Relaxed surfaces of MoSiFe (F-43m)

Miller indices refer to the conventional cell with roughly a = 5.5 Å. A slab's termination, or an adsorbate's site, needn't be the most stable one. Unless it was free, the lattice is the bulk crystal's, which may come from another functional.

A (111) slab (5 Fe, 5 Mo and 5 Si atoms), relaxed in r2SCAN with the first 5 atoms held:
15
Lattice="3.8904 0 0 -1.9452 3.3692 0 0 0 28.8742" pbc="T T F"
Mo 0 2.246 12.055
Si 0 0 13.643
Fe 0 2.246 14.437
Mo 1.945 1.123 15.231
Si 0 2.246 16.819
Si 0 2.246 7.538
Fe 1.945 1.123 8.132
Mo 0 0 8.852
Si 1.945 1.123 10.477
Fe 0 0 11.284
Fe 1.945 1.123 17.636
Mo 0 0 18.392
Si 1.945 1.123 20.054
Fe 0 0 20.782
Mo 0 2.246 21.536

A (110) slab (8 Fe, 8 Mo and 8 Si atoms), relaxed in r2SCAN:
24
Lattice="3.8904 0 0 0 5.5018 0 0 0 28.1963" pbc="T T F"
Si 0 2.68 7.329
Mo 0 5.433 7.331
Fe 1.945 1.338 7.377
Si 1.945 0.019 9.24
Mo 1.945 2.764 9.205
Fe 0 4.168 9.217
Mo 0 0.019 11.192
Fe 1.945 1.389 11.186
Si 0 2.77 11.174
Si 1.945 0.016 13.13
Mo 1.945 2.767 13.121
Fe 0 4.145 13.12
Mo 0 0.016 15.075
Fe 1.945 1.394 15.076
Si 0 2.767 15.066
Si 1.945 0.019 17.022
Mo 1.945 2.77 17.004
Fe 0 4.14 17.011
Mo 0 0.013 18.992
Fe 1.945 1.417 18.98
Si 0 2.77 18.956
Fe 0 4.089 20.819
Mo 1.945 2.682 20.865
Si 1.945 5.431 20.868

A (331) slab (10 Fe, 10 Mo and 10 Si atoms), relaxed in r2SCAN with the first 12 atoms held:
30
Lattice="3.8904 0 0 1.9452 8.4789 0 0 0 26.571" pbc="T T F"
Si 3.89 3.57 11.077
Fe 1.945 2.231 11.392
Mo 3.89 0.893 11.708
Si 1.945 6.694 12.339
Fe 3.89 5.355 12.654
Mo 1.945 4.016 12.97
Si 1.945 1.339 13.601
Fe 0 0 13.917
Mo 3.89 7.14 14.232
Si 3.89 4.463 14.863
Fe 1.945 3.124 15.179
Mo 3.89 1.785 15.494
Si 3.89 2.44 7.537
Fe 1.945 1.218 7.721
Mo 1.945 8.334 7.994
Si 1.945 5.753 8.59
Fe 3.89 4.439 8.866
Mo 1.945 3.121 9.119
Si 1.945 0.443 9.838
Fe 1.945 7.592 10.13
Mo 3.89 6.238 10.43
Si 1.945 7.599 16.148
Fe 3.89 6.291 16.455
Mo 1.945 4.924 16.755
Si 1.945 2.174 17.404
Fe 3.89 0.88 17.702
Mo 3.89 7.967 18.013
Si 3.89 5.287 18.629
Fe 1.945 3.938 18.84
Mo 3.89 2.685 19.209

A (100) slab (12 Fe, 12 Mo and 12 Si atoms), relaxed in r2SCAN:
36
Lattice="5.5018 0 0 0 5.5018 0 0 0 31.0855" pbc="T T F"
Fe 1.375 4.126 7.474
Mo 5.448 0.054 8.679
Mo 2.805 2.697 8.679
Si 0.02 2.771 8.663
Si 2.731 5.482 8.663
Fe 1.375 1.375 10.042
Fe 4.126 4.126 10.042
Mo 2.76 0.009 11.418
Mo 5.493 2.742 11.418
Si 2.747 2.755 11.41
Si 0.004 5.498 11.41
Fe 4.126 1.375 12.782
Fe 1.375 4.126 12.791
Si 2.751 0 14.17
Si 0 2.751 14.17
Mo 2.75 2.752 14.166
Mo 0.001 5.501 14.166
Fe 1.375 1.375 15.543
Fe 4.126 4.126 15.543
Si 0 0 16.915
Mo 2.752 0.001 16.92
Mo 5.501 2.75 16.92
Si 2.751 2.751 16.915
Fe 4.126 1.375 18.295
Fe 1.375 4.126 18.304
Si 2.755 0.004 19.675
Si 5.498 2.747 19.675
Mo 2.742 2.76 19.667
Mo 0.009 5.493 19.667
Fe 1.375 1.375 21.044
Fe 4.126 4.126 21.044
Si 5.482 0.02 22.423
Si 2.771 2.731 22.423
Mo 0.054 2.805 22.407
Mo 2.697 5.448 22.407
Fe 4.126 1.375 23.611
